Relaxed surfaces of NiO (Fm-3m)

Miller indices refer to the conventional cell with roughly a = 4.2 Å. A slab's termination, or an adsorbate's site, needn't be the most stable one. Unless it was free, the lattice is the bulk crystal's, which may come from another functional.

A (100) slab with H added as an adsorbate (HNi16O16, net moment 1 μB), relaxed in r2SCAN+U with the first 8 atoms held:
33
Lattice="-5.9198 0 0 -2.9599 -5.9105 0 0 0 20.254" pbc="T T F"
Ni -7.402 -4.441 5.773
Ni -4.442 -4.442 5.774
O -5.922 -2.964 5.751
O -2.962 -2.961 5.752
Ni -4.444 -1.486 5.774
Ni -1.486 -1.488 5.775
O -5.922 -0.007 5.753
O -2.962 -0.008 5.752
Ni -5.927 -5.907 7.83
Ni -2.958 -5.903 7.834
O -7.39 -4.439 7.841
O -4.455 -4.439 7.838
Ni -5.918 -2.955 7.829
Ni -2.969 -2.956 7.804
O -4.456 -1.464 7.836
O -1.468 -1.464 7.821
O -2.947 -2.935 9.81
Ni -4.422 -4.406 9.95
Ni -1.507 -1.49 9.858
Ni -7.421 -4.402 9.952
O -5.948 -2.923 9.963
Ni -4.426 -1.489 9.964
O -2.937 -0.014 9.958
O -0.031 -0.025 9.97
Ni -5.959 -5.863 12.005
Ni -8.823 -5.811 12.023
O -4.464 -4.463 12.004
O -7.357 -4.395 12.01
Ni -5.843 -2.973 12.026
O -4.46 -1.421 12.035
Ni -3 -2.977 12.261
O -1.424 -1.425 12.429
H -1.491 -1.486 13.395

A (100) slab with H added as an adsorbate (HNi16O16, net moment 1 μB), relaxed in r2SCAN+U with the first 8 atoms held:
33
Lattice="-5.9198 0 0 -2.9599 -5.9105 0 0 0 20.254" pbc="T T F"
Ni -7.402 -4.441 5.773
Ni -4.442 -4.442 5.774
O -5.922 -2.964 5.751
O -2.962 -2.961 5.752
Ni -4.444 -1.486 5.774
Ni -1.486 -1.488 5.775
O -5.922 -0.007 5.753
O -2.962 -0.008 5.752
Ni -5.927 -5.903 7.832
Ni -2.958 -5.907 7.83
O -7.414 -4.439 7.84
O -4.43 -4.439 7.838
Ni -5.917 -2.956 7.803
Ni -2.968 -2.955 7.828
O -4.429 -1.464 7.837
O -1.498 -1.464 7.821
O -5.938 -2.934 9.809
Ni -4.464 -4.407 9.948
Ni -1.459 -1.49 9.859
Ni -7.383 -4.402 9.951
O -2.938 -2.925 9.961
Ni -4.46 -1.489 9.962
O -2.935 -0.025 9.968
O -0.028 -0.013 9.954
Ni -8.842 -5.866 12.002
Ni -5.98 -5.814 12.018
O -4.417 -4.467 12.006
O -7.444 -4.397 12.01
Ni -3.039 -2.976 12.02
O -4.423 -1.423 12.034
Ni -5.878 -2.983 12.261
O -1.542 -1.428 12.407
H -1.469 -1.501 13.371

A (100) slab with H added as an adsorbate (HNi16O16, net moment 1 μB), relaxed in r2SCAN+U with the first 8 atoms held:
33
Lattice="-5.9198 0 0 -2.9599 -5.9105 0 0 0 20.254" pbc="T T F"
Ni -7.402 -4.441 5.773
Ni -4.442 -4.442 5.774
O -5.922 -2.964 5.751
O -2.962 -2.961 5.752
Ni -4.444 -1.486 5.774
Ni -1.486 -1.488 5.775
O -5.922 -0.007 5.753
O -2.962 -0.008 5.752
Ni -5.927 -5.907 7.81
Ni -2.96 -5.909 7.831
O -7.409 -4.425 7.839
O -4.44 -4.424 7.842
Ni -5.927 -2.953 7.838
Ni -2.961 -2.951 7.822
O -4.453 -1.479 7.834
O -1.469 -1.48 7.806
O -5.949 -5.879 9.86
Ni -4.441 -4.435 9.929
O -2.95 -2.935 9.919
Ni -4.449 -1.478 9.938
Ni -1.533 -1.419 9.903
Ni -7.392 -4.417 9.955
O -5.949 -2.915 9.992
O -0.011 -0.021 9.972
Ni -2.624 -0.313 11.882
Ni -8.672 -5.895 12.046
O -4.369 -4.512 11.978
O -7.426 -4.331 12.016
Ni -2.968 -3.025 11.978
O -4.335 -1.54 12.007
Ni -5.828 -3.077 12.055
O -1.142 -1.5 12.811
H -1.157 -1.502 13.777

A (100) slab with OH added as an adsorbate (HNi16O17, net moment 1 μB), relaxed in r2SCAN with the first 16 atoms held:
34
Lattice="-5.8951 0 0 -2.9476 -5.8788 0 0 0 20.224" pbc="T T F"
Ni -7.369 -4.428 5.773
Ni -4.421 -4.428 5.773
O -5.895 -2.955 5.763
O -2.948 -2.955 5.763
Ni -4.421 -1.488 5.773
Ni -1.474 -1.488 5.773
O -5.895 -0.015 5.763
O -2.948 -0.015 5.763
O -7.369 -4.408 7.825
O -4.421 -4.408 7.825
Ni -5.895 -2.94 7.813
Ni -2.948 -2.94 7.813
O -4.421 -1.469 7.825
O -1.474 -1.469 7.825
Ni -2.948 -0.001 7.813
Ni 0 -0.001 7.813
O -5.895 -5.869 9.888
O -2.95 -5.874 9.891
Ni -7.38 -4.39 9.897
Ni -4.414 -4.389 9.921
O -5.891 -2.931 9.896
O -2.945 -2.931 9.937
Ni -4.413 -1.468 9.891
Ni -1.481 -1.467 9.907
Ni -5.896 -5.855 11.932
Ni -2.953 -5.852 11.933
O -7.384 -4.404 11.898
Ni -5.92 -2.914 11.94
O -4.402 -1.462 11.903
O -1.444 -1.413 11.932
O -4.464 -4.41 11.966
Ni -2.972 -2.89 12.198
O -2.822 -2.926 13.999
H -3.452 -3.548 14.385

A (100) slab with CO added as an adsorbate (CNi16O17), relaxed in r2SCAN with the first 16 atoms held:
34
Lattice="-5.8951 0 0 -2.9476 -5.8788 0 0 0 20.224" pbc="T T F"
Ni -7.369 -4.428 5.773
Ni -4.421 -4.428 5.773
O -5.895 -2.955 5.763
O -2.948 -2.955 5.763
Ni -4.421 -1.488 5.773
Ni -1.474 -1.488 5.773
O -5.895 -0.015 5.763
O -2.948 -0.015 5.763
O -7.369 -4.408 7.825
O -4.421 -4.408 7.825
Ni -5.895 -2.94 7.813
Ni -2.948 -2.94 7.813
O -4.421 -1.469 7.825
O -1.474 -1.469 7.825
Ni -2.948 -0.001 7.813
Ni 0 -0.001 7.813
O -5.896 -5.873 9.885
O -2.949 -5.872 9.886
Ni -7.375 -4.397 9.907
Ni -4.418 -4.397 9.907
O -5.897 -2.935 9.888
Ni -4.419 -1.465 9.902
Ni -1.479 -1.465 9.902
O -2.949 -2.931 9.963
Ni -5.897 -5.862 11.925
Ni -2.95 -5.857 11.926
O -7.347 -4.413 11.943
O -4.448 -4.412 11.942
Ni -5.897 -2.915 11.924
O -4.447 -1.432 11.938
O -1.452 -1.431 11.939
Ni -2.951 -2.927 12.103
C -2.914 -2.919 13.981
O -2.848 -2.916 15.112

A (100) slab with CO added as an adsorbate (CNi16O17), relaxed in HSE06+D4 with the first 16 atoms held:
34
Lattice="-5.8951 0 0 -2.9476 -5.8788 0 0 0 20.224" pbc="T T F"
Ni -7.369 -4.428 5.773
Ni -4.421 -4.428 5.773
O -5.895 -2.955 5.763
O -2.948 -2.955 5.763
Ni -4.421 -1.488 5.773
Ni -1.474 -1.488 5.773
O -5.895 -0.015 5.763
O -2.948 -0.015 5.763
O -7.369 -4.408 7.825
O -4.421 -4.408 7.825
Ni -5.895 -2.94 7.813
Ni -2.948 -2.94 7.813
O -4.421 -1.469 7.825
O -1.474 -1.469 7.825
Ni -2.948 -0.001 7.813
Ni 0 -0.001 7.813
O -5.895 -5.873 9.883
O -2.948 -5.874 9.882
Ni -7.365 -4.399 9.899
Ni -4.425 -4.399 9.899
O -5.895 -2.932 9.928
O -2.948 -2.936 9.884
Ni -4.425 -1.466 9.896
Ni -1.47 -1.466 9.896
Ni -5.895 -5.865 11.917
Ni -2.947 -5.858 11.915
Ni -2.947 -2.919 11.909
O -7.393 -4.414 11.958
O -4.397 -4.414 11.958
O -4.396 -1.435 11.956
O -1.498 -1.435 11.956
Ni -5.895 -2.927 12.075
C -5.889 -2.914 14.06
O -5.879 -2.9 15.182

A (100) slab with OH added as an adsorbate (HNi16O17, net moment 1 μB), relaxed in r2SCAN+U with the first 8 atoms held:
34
Lattice="-5.9198 0 0 -2.9599 -5.9105 0 0 0 20.254" pbc="T T F"
Ni -7.402 -4.441 5.773
Ni -4.442 -4.442 5.774
O -5.922 -2.964 5.751
O -2.962 -2.961 5.752
Ni -4.444 -1.486 5.774
Ni -1.486 -1.488 5.775
O -5.922 -0.007 5.753
O -2.962 -0.008 5.752
Ni -5.921 -5.906 7.822
O -7.406 -4.428 7.828
O -4.439 -4.426 7.831
Ni -5.923 -2.953 7.821
Ni -2.962 -2.953 7.834
O -4.44 -1.476 7.828
O -1.486 -1.477 7.834
Ni -0.005 0 7.823
O -5.92 -5.902 9.91
O -2.964 -5.91 9.914
Ni -7.411 -4.417 9.915
Ni -4.436 -4.418 9.93
O -5.924 -2.947 9.914
Ni -4.435 -1.475 9.912
Ni -1.488 -1.478 9.937
O -2.963 -2.946 9.977
O -7.419 -4.414 11.946
O -4.414 -1.468 11.947
Ni -5.918 -5.891 11.957
Ni -2.966 -5.888 11.965
O -4.473 -4.442 11.977
Ni -5.916 -2.94 11.964
O -1.452 -1.443 12.009
Ni -2.965 -2.95 12.203
O -2.976 -3.009 14.011
H -2.369 -2.335 14.348

A (100) slab with OH added as an adsorbate (HNi16O17, net moment 1 μB), relaxed in r2SCAN+U with the first 8 atoms held:
34
Lattice="-5.9198 0 0 -2.9599 -5.9105 0 0 0 20.254" pbc="T T F"
Ni -7.402 -4.441 5.773
Ni -4.442 -4.442 5.774
O -5.922 -2.964 5.751
O -2.962 -2.961 5.752
Ni -4.444 -1.486 5.774
Ni -1.486 -1.488 5.775
O -5.922 -0.007 5.753
O -2.962 -0.008 5.752
Ni -5.922 -5.906 7.823
O -7.412 -4.423 7.83
O -4.435 -4.422 7.83
Ni -5.923 -2.953 7.824
Ni -2.963 -2.951 7.823
O -4.434 -1.481 7.828
O -1.49 -1.481 7.833
Ni -0.004 -0.001 7.825
O -5.917 -5.906 9.906
O -2.968 -5.907 9.911
Ni -7.397 -4.428 9.923
Ni -4.442 -4.426 9.924
O -5.924 -2.946 9.91
Ni -4.446 -1.468 9.923
Ni -1.482 -1.473 9.936
O -2.961 -2.948 10.037
O -7.378 -4.423 11.947
O -4.46 -1.443 11.949
Ni -5.928 -5.908 11.974
Ni -2.951 -5.861 11.982
O -4.425 -4.415 11.954
Ni -5.905 -2.941 11.978
Ni -2.958 -2.94 12.049
O -1.507 -1.479 11.996
O -2.988 -2.97 13.852
H -2.294 -2.362 14.138

A (100) slab with OH added as an adsorbate (HNi16O17, net moment 1 μB), relaxed in r2SCAN+U with the first 8 atoms held:
34
Lattice="-5.9198 0 0 -2.9599 -5.9105 0 0 0 20.254" pbc="T T F"
Ni -7.402 -4.441 5.773
Ni -4.442 -4.442 5.774
O -5.922 -2.964 5.751
O -2.962 -2.961 5.752
Ni -4.444 -1.486 5.774
Ni -1.486 -1.488 5.775
O -5.922 -0.007 5.753
O -2.962 -0.008 5.752
Ni -5.921 -5.906 7.821
O -7.405 -4.428 7.828
O -4.439 -4.426 7.831
Ni -5.923 -2.953 7.821
Ni -2.962 -2.953 7.833
O -4.44 -1.476 7.828
O -1.486 -1.477 7.834
Ni -0.005 0 7.823
O -5.921 -5.903 9.91
Ni -7.413 -4.417 9.914
Ni -4.436 -4.417 9.93
O -5.923 -2.946 9.914
Ni -4.434 -1.476 9.91
Ni -1.489 -1.478 9.936
O -0.005 0 9.915
O -2.962 -2.947 9.976
O -7.419 -4.416 11.944
O -4.411 -1.471 11.945
Ni -5.917 -5.892 11.955
Ni -2.967 -5.884 11.966
O -4.478 -4.439 11.976
Ni -5.92 -2.939 11.961
O -1.451 -1.441 12.008
Ni -2.978 -2.937 12.208
O -2.973 -3.029 14.019
H -2.313 -2.42 14.376

A (100) slab with NH3 added as an adsorbate (H3NNi16O16), relaxed in r2SCAN+U with the first 8 atoms held:
36
Lattice="-5.9198 0 0 -2.9599 -5.9105 0 0 0 20.254" pbc="T T F"
Ni -7.402 -4.441 5.773
Ni -4.442 -4.442 5.774
O -5.922 -2.964 5.751
O -2.962 -2.961 5.752
Ni -4.444 -1.486 5.774
Ni -1.486 -1.488 5.775
O -5.922 -0.007 5.753
O -2.962 -0.008 5.752
Ni -5.923 -5.908 7.822
Ni -2.963 -5.906 7.822
O -7.402 -4.428 7.832
O -4.445 -4.428 7.833
Ni -5.922 -2.953 7.83
Ni -2.962 -2.953 7.821
O -4.445 -1.477 7.833
O -1.481 -1.476 7.833
O -5.923 -5.904 9.908
O -2.963 -5.906 9.909
Ni -7.398 -4.421 9.932
Ni -4.448 -4.422 9.931
O -2.962 -2.95 9.912
Ni -4.447 -1.474 9.929
Ni -1.478 -1.474 9.929
O -5.922 -2.948 9.952
Ni -2.965 -2.933 11.948
Ni -5.922 -5.887 11.953
Ni -2.962 -5.896 11.953
O -7.427 -4.435 12.009
O -4.417 -4.438 12.009
O -4.417 -1.441 12.005
O -1.508 -1.444 12.006
Ni -5.921 -2.937 12.085
N -5.92 -2.955 14.178
H -5.383 -3.746 14.515
H -6.873 -3.045 14.512
H -5.519 -2.105 14.557

A (100) slab with NH3 added as an adsorbate (H3NNi16O16, net moment 2 μB), relaxed in r2SCAN+U with the first 8 atoms held:
36
Lattice="-5.9198 0 0 -2.9599 -5.9105 0 0 0 20.254" pbc="T T F"
Ni -7.402 -4.441 5.773
Ni -4.442 -4.442 5.774
O -5.922 -2.964 5.751
O -2.962 -2.961 5.752
Ni -4.444 -1.486 5.774
Ni -1.486 -1.488 5.775
O -5.922 -0.007 5.753
O -2.962 -0.008 5.752
Ni -5.923 -5.908 7.822
Ni -2.963 -5.907 7.822
O -7.403 -4.428 7.832
O -4.442 -4.428 7.833
Ni -5.923 -2.953 7.826
Ni -2.963 -2.953 7.822
O -4.442 -1.475 7.833
O -1.483 -1.475 7.832
O -5.921 -5.902 9.91
O -2.963 -5.906 9.91
Ni -7.398 -4.422 9.933
Ni -4.448 -4.421 9.932
O -2.963 -2.951 9.915
O -5.923 -2.947 9.946
Ni -4.446 -1.475 9.931
Ni -1.478 -1.475 9.928
Ni -5.922 -5.885 11.955
Ni -2.963 -5.904 11.953
O -7.438 -4.442 12.01
O -4.425 -4.436 12.013
Ni -2.959 -2.934 11.953
O -4.405 -1.439 12.008
O -1.497 -1.448 12.002
Ni -5.925 -2.939 12.082
N -5.822 -2.975 14.157
H -5.206 -3.751 14.369
H -5.4 -2.116 14.485
H -6.714 -3.117 14.614

A (100) slab with NH3 added as an adsorbate (H3NNi16O16), relaxed in r2SCAN+U with the first 8 atoms held:
36
Lattice="-5.9198 0 0 -2.9599 -5.9105 0 0 0 20.254" pbc="T T F"
Ni -7.402 -4.441 5.773
Ni -4.442 -4.442 5.774
O -5.922 -2.964 5.751
O -2.962 -2.961 5.752
Ni -4.444 -1.486 5.774
Ni -1.486 -1.488 5.775
O -5.922 -0.007 5.753
O -2.962 -0.008 5.752
Ni -5.923 -5.908 7.821
Ni -2.962 -5.907 7.821
O -7.402 -4.428 7.832
O -4.443 -4.428 7.833
Ni -5.922 -2.953 7.83
Ni -2.963 -2.953 7.821
O -4.443 -1.476 7.833
O -1.482 -1.476 7.833
O -5.922 -5.902 9.909
O -2.962 -5.907 9.908
Ni -7.398 -4.422 9.93
Ni -4.446 -4.422 9.931
O -2.964 -2.952 9.913
O -5.923 -2.948 9.947
Ni -4.446 -1.475 9.928
Ni -1.479 -1.474 9.927
Ni -5.922 -5.89 11.952
Ni -2.961 -5.899 11.951
O -7.427 -4.437 12.006
O -4.413 -4.44 12.012
Ni -2.958 -2.934 11.951
O -4.415 -1.443 12.005
O -1.507 -1.444 12.001
Ni -5.926 -2.937 12.078
N -5.814 -3.004 14.16
H -5.152 -3.753 14.331
H -5.436 -2.14 14.529
H -6.689 -3.218 14.621
